Relaxed structures: P-3m1 HfS2(0001) on Ia-3 Dy2O3(110)

15 cells of HfS2(0001) on 2 of Dy2O3(110), with [4-510] along [1-1-1]; the film is strained by −2.9% and −4.9% in the plane and +3.7% along its normal. The learned potential PET-MAD placed the film on the substrate, for up to three pairs of terminations. DFT then relaxed up to 6 Å on each side of the interface, with the rest of the substrate held and the rest of the film rigid, and the same atoms of each slab alone.

The strained slab of P-3m1 HfS2(0001) alone (60 Hf and 120 S atoms), relaxed in r2SCAN+rVV10:
180
Lattice="9.1537 0 0 3.0512 17.2604 0 0 0 34.56" pbc="T T F"
S 8.058 0.424 6.679
S 2.159 1.575 6.68
S 5.413 2.726 6.679
S 8.668 3.877 6.679
S 2.77 5.027 6.678
S 6.024 6.177 6.68
S 9.279 7.328 6.679
S 3.379 8.48 6.679
S 6.633 9.63 6.679
S 9.889 10.78 6.679
S 3.989 11.931 6.68
S 7.244 13.082 6.679
S 10.499 14.233 6.679
S 4.6 15.383 6.679
S 7.855 16.535 6.68
Hf 0.877 0.028 8.182
Hf 4.132 1.177 8.184
Hf 7.386 2.329 8.181
Hf 1.487 3.479 8.182
Hf 4.741 4.628 8.184
Hf 7.996 5.782 8.184
Hf 2.098 6.931 8.182
Hf 5.352 8.081 8.181
Hf 8.607 9.233 8.181
Hf 2.708 10.383 8.185
Hf 5.962 11.533 8.183
Hf 9.216 12.684 8.181
Hf 3.318 13.835 8.183
Hf 6.572 14.986 8.182
Hf 9.827 16.136 8.183
S 6.099 0.79 9.681
S 9.353 1.94 9.68
S 3.455 3.092 9.681
S 6.709 4.241 9.681
S 9.964 5.392 9.681
S 4.063 6.543 9.681
S 7.319 7.694 9.681
S 10.573 8.843 9.681
S 4.675 9.995 9.681
S 7.929 11.145 9.681
S 11.183 12.297 9.682
S 5.285 13.447 9.681
S 8.539 14.597 9.681
S 11.794 15.749 9.681
S 5.894 16.899 9.682
S 8.062 0.414 12.729
S 2.163 1.565 12.729
S 5.418 2.716 12.729
S 8.672 3.866 12.729
S 2.773 5.017 12.729
S 6.028 6.168 12.729
S 9.282 7.318 12.729
S 3.383 8.469 12.729
S 6.638 9.62 12.729
S 9.893 10.77 12.729
S 3.994 11.921 12.729
S 7.248 13.072 12.729
S 10.503 14.223 12.729
S 4.604 15.373 12.729
S 7.858 16.524 12.729
Hf 0.879 0.022 14.232
Hf 4.133 1.172 14.232
Hf 7.388 2.323 14.232
Hf 1.489 3.474 14.232
Hf 4.744 4.625 14.232
Hf 7.998 5.775 14.232
Hf 2.099 6.926 14.232
Hf 5.354 8.076 14.232
Hf 8.609 9.227 14.232
Hf 2.71 10.378 14.232
Hf 5.964 11.529 14.232
Hf 9.219 12.679 14.232
Hf 3.32 13.83 14.232
Hf 6.574 14.981 14.232
Hf 9.829 16.131 14.232
S 6.101 0.779 15.734
S 9.355 1.93 15.734
S 3.456 3.081 15.734
S 6.711 4.231 15.734
S 9.966 5.382 15.734
S 4.066 6.533 15.734
S 7.321 7.683 15.734
S 10.576 8.834 15.734
S 4.677 9.985 15.734
S 7.931 11.136 15.734
S 11.186 12.286 15.734
S 5.287 13.437 15.734
S 8.542 14.588 15.734
S 11.796 15.738 15.734
S 5.897 16.889 15.734
S 8.062 0.414 18.829
S 2.163 1.565 18.829
S 5.418 2.716 18.829
S 8.672 3.866 18.829
S 2.773 5.017 18.829
S 6.028 6.168 18.829
S 9.282 7.318 18.829
S 3.383 8.469 18.829
S 6.638 9.62 18.829
S 9.893 10.77 18.829
S 3.994 11.921 18.829
S 7.248 13.072 18.829
S 10.503 14.223 18.829
S 4.604 15.373 18.829
S 7.858 16.524 18.829
Hf 0.879 0.022 20.332
Hf 4.133 1.172 20.332
Hf 7.388 2.323 20.332
Hf 1.489 3.474 20.332
Hf 4.744 4.625 20.332
Hf 7.998 5.775 20.332
Hf 2.099 6.926 20.332
Hf 5.354 8.076 20.332
Hf 8.609 9.227 20.332
Hf 2.71 10.378 20.332
Hf 5.964 11.529 20.332
Hf 9.219 12.679 20.332
Hf 3.32 13.83 20.332
Hf 6.574 14.981 20.332
Hf 9.829 16.131 20.332
S 6.101 0.779 21.835
S 9.355 1.93 21.835
S 3.456 3.081 21.835
S 6.711 4.231 21.835
S 9.966 5.382 21.835
S 4.066 6.533 21.835
S 7.321 7.683 21.835
S 10.576 8.834 21.835
S 4.677 9.985 21.835
S 7.931 11.136 21.835
S 11.186 12.286 21.835
S 5.287 13.437 21.835
S 8.542 14.588 21.835
S 11.796 15.738 21.835
S 5.897 16.889 21.835
S 8.082 0.392 24.879
S 2.183 1.543 24.879
S 5.438 2.694 24.879
S 8.693 3.844 24.879
S 2.793 4.995 24.879
S 6.048 6.146 24.879
S 9.303 7.296 24.879
S 3.404 8.447 24.879
S 6.658 9.598 24.879
S 9.913 10.748 24.879
S 4.014 11.899 24.879
S 7.269 13.05 24.879
S 10.523 14.2 24.879
S 4.624 15.351 24.879
S 7.879 16.502 24.879
Hf 4.154 1.146 26.378
Hf 7.408 2.297 26.378
Hf 1.509 3.448 26.378
Hf 4.764 4.598 26.378
Hf 8.019 5.749 26.378
Hf 2.119 6.9 26.378
Hf 5.374 8.05 26.378
Hf 8.629 9.201 26.378
Hf 2.73 10.352 26.378
Hf 5.984 11.502 26.378
Hf 9.239 12.653 26.378
Hf 3.34 13.804 26.378
Hf 6.595 14.955 26.378
Hf 9.849 16.105 26.378
Hf 3.95 17.256 26.378
S 6.12 0.756 27.881
S 9.375 1.907 27.881
S 3.476 3.057 27.881
S 6.731 4.208 27.881
S 9.985 5.359 27.881
S 4.086 6.51 27.881
S 7.341 7.66 27.881
S 10.596 8.811 27.881
S 4.697 9.962 27.881
S 7.951 11.112 27.881
S 11.206 12.263 27.881
S 5.307 13.414 27.881
S 8.561 14.564 27.881
S 11.816 15.715 27.881
S 5.917 16.866 27.881

The interface (80 Dy, 60 Hf, 120 O and 120 S atoms), relaxed in r2SCAN+rVV10:
380
Lattice="9.1537 0 0 3.0512 17.2604 0 0 0 56" pbc="T T F"
O 5.145 0.819 7.55
Dy 1.732 5.115 7.594
O 3.921 5.131 7.633
O 5.414 7.994 7.561
O 2.094 9.449 7.55
Dy 7.834 13.746 7.594
O 10.023 13.761 7.633
O 11.516 16.624 7.561
Dy 4.372 2.923 7.795
O 8.72 5.513 7.759
Dy 7.404 7.255 7.812
Dy 10.474 11.553 7.795
O 5.668 14.143 7.759
Dy 4.353 15.885 7.812
O 2.042 3.065 7.883
O 6.482 3.267 7.947
O 8.145 11.695 7.883
O 3.431 11.897 7.947
Dy 7.298 1.181 7.972
Dy 4.247 9.812 7.972
Dy 4.388 6.594 9.176
O 8.396 8.537 9.18
Dy 10.49 15.224 9.176
O 5.345 17.167 9.18
O 2.034 6.392 9.307
O 8.136 15.023 9.307
Dy 7.659 4.277 9.431
Dy 4.607 12.907 9.431
O 8.664 2.267 9.465
Dy 10.652 8.612 9.497
O 5.612 10.897 9.465
Dy 7.601 17.242 9.497
O 6.594 6.322 9.584
O 3.543 14.952 9.584
O 6.784 0.093 9.832
Dy 1.683 2.012 9.783
O 4.015 2.174 9.822
O 3.733 8.723 9.832
Dy 7.786 10.642 9.783
O 10.118 10.804 9.822
O 6.587 3.245 11.246
O 4.064 5.603 11.223
Dy 7.825 7.393 11.197
O 3.535 11.875 11.246
O 10.166 14.234 11.223
Dy 4.774 16.023 11.197
O 8.679 5.253 11.329
O 5.628 13.883 11.329
Dy 7.806 1.363 11.409
Dy 1.725 5.671 11.425
Dy 4.755 9.993 11.409
Dy 7.827 14.301 11.425
O 2.048 3.466 11.494
O 8.15 12.096 11.494
O 0.847 0.788 11.584
Dy 4.392 3.39 11.647
O 9.987 7.826 11.568
O 6.949 9.418 11.584
Dy 10.495 12.021 11.647
O 6.936 16.456 11.568
Dy 7.431 4.454 13.038
O 6.83 6.708 13.048
O 3.904 8.624 12.959
Dy 4.38 13.084 13.038
O 3.779 15.338 13.048
O 10.006 17.254 12.959
O 3.779 1.839 13.191
O 9.881 10.47 13.191
Dy 1.526 2.158 13.279
Dy 4.577 6.473 13.279
Dy 7.628 10.788 13.279
Dy 10.679 15.103 13.279
O 8.427 2.476 13.368
O 5.375 11.106 13.368
O 2.324 6.237 13.51
Dy 1.722 8.491 13.52
O 8.427 14.867 13.51
Dy 7.825 17.121 13.52
O 5.25 4.321 13.599
O 11.353 12.951 13.599
Dy 7.825 0.94 14.907
Dy 4.774 9.57 14.907
O 2.199 3.51 14.982
O 8.301 5.114 14.993
O 8.301 12.14 14.982
O 5.25 13.744 14.993
O 0.997 0.856 15.071
Dy 4.38 2.958 15.148
Dy 7.431 7.273 15.148
O 7.099 9.486 15.071
Dy 10.483 11.589 15.148
Dy 4.38 15.904 15.148
O 9.629 7.698 15.224
O 6.577 16.328 15.224
O 5.628 1.086 15.313
O 5.106 7.374 15.302
O 2.576 9.716 15.313
O 11.208 16.004 15.302
Dy 1.329 5.533 15.388
Dy 7.431 14.163 15.388
O 5.375 4.233 16.696
O 2.324 12.863 16.696
O 8.157 2.113 16.785
Dy 1.329 2.297 16.775
O 5.106 10.743 16.785
Dy 7.431 10.927 16.775
O 2.576 6.612 16.928
O 8.679 15.242 16.928
Dy 4.577 0 17.016
Dy 7.628 4.315 17.016
Dy 1.526 8.63 17.016
Dy 4.577 12.945 17.016
O 3.526 2.018 17.105
O 9.629 10.648 17.105
O 7.099 6.518 17.247
O 4.048 15.148 17.247
O 9.881 4.397 17.336
Dy 4.774 6.334 17.257
O 6.83 13.028 17.336
Dy 10.876 14.964 17.257
Dy 4.774 3.097 18.644
Dy 10.876 11.727 18.644
O 0.997 1.256 18.73
O 9.629 7.545 18.72
O 7.099 9.887 18.73
O 6.577 16.175 18.72
O 5.628 0.932 18.808
O 2.576 9.563 18.808
Dy 7.825 1.357 18.885
Dy 1.722 5.672 18.885
Dy 4.774 9.987 18.885
Dy 7.825 14.302 18.885
O 6.955 3.516 19.039
O 3.904 5.12 19.05
O 5.106 7.774 18.961
O 3.904 12.146 19.039
O 10.006 13.75 19.05
O 11.208 16.404 18.961
Dy 7.431 7.691 19.125
Dy 4.38 16.321 19.125
O 0.84 4.313 20.424
O 6.939 12.946 20.433
Dy 4.37 0.145 20.51
O 3.778 2.391 20.514
Dy 10.477 8.777 20.509
O 9.883 11.025 20.516
Dy 1.524 2.148 20.736
O 6.832 6.158 20.682
Dy 4.582 6.486 20.741
Dy 7.629 10.777 20.74
O 3.775 14.787 20.687
Dy 10.679 15.115 20.743
O 2.325 6.803 20.822
O 8.424 15.431 20.825
O 8.425 1.918 20.995
Dy 7.839 4.173 20.963
O 5.375 10.554 20.996
Dy 4.784 12.801 20.975
O 8.29 8.627 21.073
O 5.234 17.253 21.076
Dy 1.752 5.291 22.38
O 2.239 9.468 22.444
Dy 7.848 13.915 22.385
O 5.272 0.836 22.452
O 4.037 5.189 22.499
O 5.234 7.83 22.489
O 10.135 13.82 22.509
O 11.32 16.454 22.501
Dy 4.401 2.996 22.619
Dy 10.515 11.625 22.622
O 2.082 3.068 22.732
O 6.62 3.394 22.733
Dy 7.41 7.268 22.705
O 8.19 11.689 22.746
Dy 4.347 15.896 22.707
O 8.682 5.392 22.794
O 3.581 12.031 22.763
O 5.62 14.021 22.814
Dy 7.488 1.246 22.983
Dy 4.454 9.881 22.995
O 2.305 0.013 24.083
O 8.429 8.646 24.077
O 8.158 15.155 24.145
O 2.07 6.511 24.155
Dy 4.348 6.69 24.185
Dy 10.432 15.315 24.195
Dy 7.669 4.346 24.337
Dy 4.593 0.032 24.363
O 8.789 2.423 24.37
Dy 1.58 8.662 24.357
O 5.768 11.079 24.389
Dy 4.619 12.988 24.379
O 6.429 6.094 24.465
O 3.368 14.732 24.49
Dy 1.801 1.992 24.556
Dy 7.938 10.623 24.579
O 10.129 10.852 24.638
O 4 2.236 24.652
O 3.744 8.713 24.734
O 6.767 0.085 24.762
S 2.862 12.721 27.227
S 6.124 13.891 27.209
S 9.363 15.055 27.236
S 3.48 16.216 27.234
S 3.672 0.131 27.286
S 6.952 1.234 27.271
S 1.048 2.432 27.349
S 4.29 3.528 27.318
S 7.576 4.697 27.325
S 1.647 5.835 27.332
S 4.912 6.982 27.303
S 8.163 8.141 27.305
S 2.256 9.285 27.309
S 5.52 10.42 27.277
S 8.766 11.59 27.284
Hf 4.841 12.333 28.742
Hf 11.36 14.657 28.714
Hf 5.421 15.815 28.738
Hf 8.883 0.838 28.779
Hf 6.266 3.122 28.783
Hf 3.633 5.442 28.812
Hf 6.868 6.613 28.82
Hf 10.132 7.753 28.821
Hf 4.225 8.9 28.791
Hf 7.465 10.048 28.808
Hf 10.733 11.195 28.791
Hf 8.082 13.521 28.762
Hf 8.724 16.967 28.763
Hf 3.029 2.012 28.868
Hf 9.532 4.32 28.891
S 10.062 13.126 30.236
S 4.158 14.254 30.229
S 7.403 15.411 30.238
S 1.721 0.428 30.282
S 5 1.581 30.309
S 8.242 2.74 30.312
S 5.615 5.045 30.304
S 8.833 6.227 30.335
S 2.955 7.363 30.312
S 6.189 8.509 30.307
S 9.444 9.681 30.304
S 3.552 10.823 30.269
S 6.795 11.99 30.268
S 10.674 16.531 30.259
S 2.353 3.911 30.351
S 3.696 0.06 33.266
S 6.951 1.211 33.266
S 1.052 2.361 33.266
S 4.306 3.512 33.266
S 7.561 4.663 33.266
S 1.662 5.814 33.266
S 4.917 6.964 33.266
S 8.171 8.115 33.266
S 2.272 9.266 33.266
S 5.527 10.416 33.266
S 8.781 11.567 33.266
S 2.882 12.718 33.266
S 6.137 13.868 33.266
S 9.392 15.019 33.266
S 3.493 16.17 33.266
Hf 8.921 0.818 34.768
Hf 3.022 1.969 34.768
Hf 6.277 3.12 34.768
Hf 9.531 4.27 34.768
Hf 3.632 5.421 34.768
Hf 6.887 6.572 34.768
Hf 10.142 7.722 34.768
Hf 4.243 8.873 34.768
Hf 7.497 10.024 34.768
Hf 10.752 11.174 34.768
Hf 4.853 12.325 34.768
Hf 8.108 13.476 34.768
Hf 11.362 14.627 34.768
Hf 5.463 15.777 34.768
Hf 8.718 16.928 34.768
S 1.735 0.425 36.271
S 4.989 1.576 36.271
S 8.244 2.726 36.271
S 2.345 3.877 36.271
S 5.6 5.028 36.271
S 8.854 6.179 36.271
S 2.955 7.329 36.271
S 6.21 8.48 36.271
S 9.464 9.631 36.271
S 3.565 10.781 36.271
S 6.82 11.932 36.271
S 10.075 13.083 36.271
S 4.176 14.233 36.271
S 7.43 15.384 36.271
S 10.685 16.535 36.271
S 3.696 0.06 39.366
S 6.951 1.211 39.366
S 1.052 2.361 39.366
S 4.306 3.512 39.366
S 7.561 4.663 39.366
S 1.662 5.814 39.366
S 4.917 6.964 39.366
S 8.171 8.115 39.366
S 2.272 9.266 39.366
S 5.527 10.416 39.366
S 8.781 11.567 39.366
S 2.882 12.718 39.366
S 6.137 13.868 39.366
S 9.392 15.019 39.366
S 3.493 16.17 39.366
Hf 8.921 0.818 40.869
Hf 3.022 1.969 40.869
Hf 6.277 3.12 40.869
Hf 9.531 4.27 40.869
Hf 3.632 5.421 40.869
Hf 6.887 6.572 40.869
Hf 10.142 7.722 40.869
Hf 4.243 8.873 40.869
Hf 7.497 10.024 40.869
Hf 10.752 11.174 40.869
Hf 4.853 12.325 40.869
Hf 8.108 13.476 40.869
Hf 11.362 14.627 40.869
Hf 5.463 15.777 40.869
Hf 8.718 16.928 40.869
S 1.735 0.425 42.371
S 4.989 1.576 42.371
S 8.244 2.726 42.371
S 2.345 3.877 42.371
S 5.6 5.028 42.371
S 8.854 6.179 42.371
S 2.955 7.329 42.371
S 6.21 8.48 42.371
S 9.464 9.631 42.371
S 3.565 10.781 42.371
S 6.82 11.932 42.371
S 10.075 13.083 42.371
S 4.176 14.233 42.371
S 7.43 15.384 42.371
S 10.685 16.535 42.371
S 3.716 0.038 45.416
S 6.971 1.189 45.416
S 1.072 2.339 45.416
S 4.327 3.49 45.416
S 7.581 4.641 45.416
S 1.682 5.791 45.416
S 4.937 6.942 45.416
S 8.192 8.093 45.416
S 2.292 9.243 45.416
S 5.547 10.394 45.416
S 8.802 11.545 45.416
S 2.903 12.696 45.416
S 6.157 13.846 45.416
S 9.412 14.997 45.416
S 3.513 16.148 45.416
Hf 8.941 0.792 46.915
Hf 3.042 1.943 46.915
Hf 6.297 3.094 46.915
Hf 9.552 4.244 46.915
Hf 3.653 5.395 46.915
Hf 6.907 6.546 46.915
Hf 10.162 7.696 46.915
Hf 4.263 8.847 46.915
Hf 7.517 9.998 46.915
Hf 10.772 11.148 46.915
Hf 4.873 12.299 46.915
Hf 8.128 13.45 46.915
Hf 11.382 14.6 46.915
Hf 5.483 15.751 46.915
Hf 8.738 16.902 46.915
S 1.755 0.402 48.418
S 5.009 1.553 48.418
S 8.264 2.703 48.418
S 2.365 3.854 48.418
S 5.619 5.005 48.418
S 8.874 6.155 48.418
S 2.975 7.306 48.418
S 6.23 8.457 48.418
S 9.484 9.607 48.418
S 3.585 10.758 48.418
S 6.84 11.909 48.418
S 10.095 13.06 48.418
S 4.196 14.21 48.418
S 7.45 15.361 48.418
S 10.705 16.512 48.418
